Relaxed structures: P63/m Si3N4(0001) on R-3m CdCl2(0001)

1 cell of Si3N4(0001) on 4 of CdCl2(0001), with [1-210] along [1-210]; the film is strained by +1.1% and +1.1% in the plane and −0.3% along its normal. The learned potential PET-MAD placed the film on the substrate, for up to three pairs of terminations. DFT then relaxed up to 6 Å on each side of the interface, with the rest of the substrate held and the rest of the film rigid, and the same atoms of each slab alone.

The interface (16 Cd, 32 Cl, 52 N and 39 Si atoms), relaxed in r2SCAN+rVV10:
139
Lattice="7.6803 0 0 -3.8401 6.6513 0 0 0 53.76" pbc="T T F"
Cl 1.917 1.107 6.679
Cl 5.757 1.107 6.679
Cl -0.003 4.432 6.679
Cl 3.837 4.432 6.679
Cd 1.918 3.325 8.123
Cd 5.758 3.325 8.123
Cd -0.002 6.651 8.123
Cd 3.838 6.651 8.123
Cl -0.003 2.217 9.558
Cl 3.838 2.217 9.558
Cl -1.923 5.542 9.558
Cl 1.918 5.542 9.558
Cl 0 0 12.52
Cl 3.84 0 12.52
Cl -1.92 3.326 12.52
Cl 1.92 3.326 12.52
Cd 0 2.217 13.959
Cd 3.84 2.217 13.959
Cd -1.92 5.543 13.959
Cd 1.92 5.543 13.959
Cl 1.92 1.109 15.399
Cl 5.76 1.109 15.399
Cl 0 4.434 15.399
Cl 3.84 4.434 15.399
Cl 0 2.217 18.312
Cl 3.84 2.217 18.312
Cl -1.92 5.543 18.312
Cl 1.92 5.543 18.312
Cd 1.92 1.109 19.752
Cd 5.76 1.109 19.752
Cd 0 4.434 19.752
Cd 3.84 4.434 19.752
Cl 0 0 21.191
Cl 3.84 0 21.191
Cl -1.92 3.326 21.191
Cl 1.92 3.326 21.191
Cl 1.899 1.103 24.039
Cl -0.026 4.466 24.039
Cl 3.845 4.45 24.038
Cl 5.744 1.121 24.135
Cd 1.905 3.34 25.39
Cd 0.049 0.053 25.53
Cd 5.68 3.376 25.529
Cd -0.013 6.591 25.535
Cl 3.727 2.134 26.891
Cl -0.053 2.367 26.887
Cl 2.041 5.523 26.891
Cl -1.937 5.557 26.952
N 1.896 3.352 29.388
N 0.486 0.881 29.566
N 4.742 3.367 29.566
N 0.462 5.81 29.566
Si 0.45 2.469 29.797
Si 3.385 2.541 29.797
Si 1.855 5.048 29.796
N 3.257 1.377 31.034
N -0.496 3.163 31.033
Si -2.124 3.845 30.956
N 2.927 5.519 31.032
N -1.944 5.57 30.998
Si -0.359 6.277 30.956
Si -3.349 6.588 30.957
N 0.444 0.898 32.467
Si 3.32 2.327 32.507
Si 0.297 2.633 32.505
N 4.749 3.323 32.468
N 1.897 3.353 32.453
Si 2.073 5.099 32.506
N 0.497 5.839 32.468
N 3.309 1.349 33.932
N -0.545 3.133 33.93
Si -2.144 3.842 33.92
N -1.944 5.571 33.928
N 2.926 5.579 33.931
Si -0.346 6.261 33.921
Si -3.341 6.608 33.92
N 0.472 0.928 35.373
Si 3.296 2.311 35.376
Si 0.295 2.665 35.373
N 4.71 3.333 35.373
N 1.897 3.353 35.374
Si 2.099 5.085 35.374
N 0.508 5.802 35.376
N 3.323 1.346 36.823
N -0.555 3.125 36.82
Si -2.147 3.84 36.821
N -1.943 5.571 36.821
N 2.923 5.591 36.822
Si -0.342 6.261 36.823
Si -3.341 6.612 36.821
N 0.472 0.928 38.268
Si 3.296 2.311 38.27
Si 0.295 2.665 38.267
N 4.71 3.333 38.268
N 1.897 3.353 38.269
Si 2.099 5.085 38.269
N 0.508 5.802 38.27
N 3.323 1.346 39.717
N -0.555 3.125 39.715
Si -2.147 3.84 39.716
N -1.943 5.571 39.716
N 2.923 5.591 39.716
Si -0.342 6.261 39.718
Si -3.341 6.612 39.715
N 0.472 0.928 41.163
Si 3.296 2.311 41.165
Si 0.295 2.665 41.162
N 4.71 3.333 41.163
N 1.897 3.353 41.163
Si 2.099 5.085 41.163
N 0.508 5.802 41.165
N 3.306 1.348 42.601
N -0.546 3.136 42.598
Si -2.145 3.844 42.613
N -1.944 5.572 42.608
N 2.928 5.575 42.6
Si -0.347 6.262 42.615
Si -3.341 6.607 42.612
Si 3.324 2.324 44.02
Si 0.291 2.631 44.017
Si 2.073 5.103 44.018
N 0.435 0.896 44.065
N 4.753 3.319 44.066
N 1.897 3.352 44.084
N 0.499 5.846 44.068
N 3.233 1.373 45.49
N -0.49 3.184 45.487
N 2.941 5.5 45.489
N -1.944 5.572 45.535
Si -2.127 3.849 45.585
Si -0.358 6.274 45.587
Si -3.347 6.59 45.585
Si 0.461 2.465 46.699
Si 3.38 2.555 46.702
Si 1.846 5.042 46.706
N 0.478 0.89 46.969
N 4.732 3.364 46.966
N 0.472 5.813 46.972
N 1.894 3.353 47.158

The strained slab of P63/m Si3N4(0001) alone (52 N and 39 Si atoms), relaxed in r2SCAN+rVV10:
91
Lattice="7.6803 0 0 -3.8401 6.6513 0 0 0 32" pbc="T T F"
N 1.895 3.356 7.086
N 0.481 0.902 7.294
N 4.727 3.36 7.294
N 0.476 5.807 7.295
Si 0.452 2.483 7.54
Si 3.373 2.544 7.54
Si 1.86 5.042 7.54
Si -2.131 3.846 8.677
N -1.945 5.573 8.72
Si -0.357 6.277 8.678
Si -3.348 6.598 8.677
N 3.247 1.376 8.771
N -0.496 3.176 8.77
N 2.935 5.518 8.771
N 0.44 0.902 10.196
Si 3.32 2.329 10.24
Si 0.293 2.637 10.239
N 4.748 3.324 10.197
N 1.895 3.357 10.181
Si 2.074 5.104 10.24
N 0.497 5.844 10.197
Si -2.146 3.846 11.648
Si -0.347 6.264 11.65
Si -3.341 6.613 11.648
N 3.308 1.352 11.666
N -0.547 3.137 11.664
N -1.944 5.574 11.658
N 2.926 5.582 11.665
N 0.471 0.931 13.104
Si 3.295 2.314 13.107
Si 0.295 2.668 13.104
N 4.709 3.336 13.104
N 1.896 3.357 13.105
Si 2.099 5.088 13.105
N 0.508 5.805 13.107
N 3.322 1.349 14.554
N -0.555 3.129 14.551
Si -2.148 3.843 14.552
N -1.944 5.574 14.552
N 2.923 5.594 14.553
Si -0.343 6.264 14.554
Si -3.342 6.616 14.552
N 0.471 0.931 15.999
Si 3.295 2.314 16.001
Si 0.295 2.668 15.998
N 4.709 3.336 15.999
N 1.896 3.357 16
Si 2.099 5.088 16
N 0.508 5.805 16.001
N 3.322 1.349 17.448
N -0.555 3.129 17.446
Si -2.148 3.843 17.447
N -1.944 5.574 17.447
N 2.923 5.594 17.447
Si -0.343 6.264 17.449
Si -3.342 6.616 17.446
N 0.471 0.931 18.894
Si 3.295 2.314 18.896
Si 0.295 2.668 18.893
N 4.709 3.336 18.894
N 1.896 3.357 18.894
Si 2.099 5.088 18.894
N 0.508 5.805 18.896
N 3.306 1.352 20.332
N -0.547 3.139 20.329
Si -2.145 3.847 20.344
N -1.944 5.575 20.339
N 2.927 5.579 20.331
Si -0.348 6.265 20.346
Si -3.342 6.611 20.343
Si 0.29 2.635 21.748
Si 2.072 5.106 21.749
N 0.434 0.9 21.796
Si 3.323 2.327 21.751
N 4.752 3.322 21.797
N 1.896 3.356 21.814
N 0.498 5.849 21.798
N 3.233 1.376 23.221
N -0.491 3.187 23.218
N 2.94 5.504 23.22
Si -2.128 3.852 23.316
N -1.944 5.576 23.266
Si -0.359 6.277 23.317
Si -3.348 6.593 23.316
Si 0.46 2.468 24.43
Si 3.379 2.558 24.433
Si 1.845 5.045 24.436
N 0.477 0.893 24.7
N 4.731 3.367 24.697
N 0.471 5.817 24.703
N 1.893 3.357 24.889
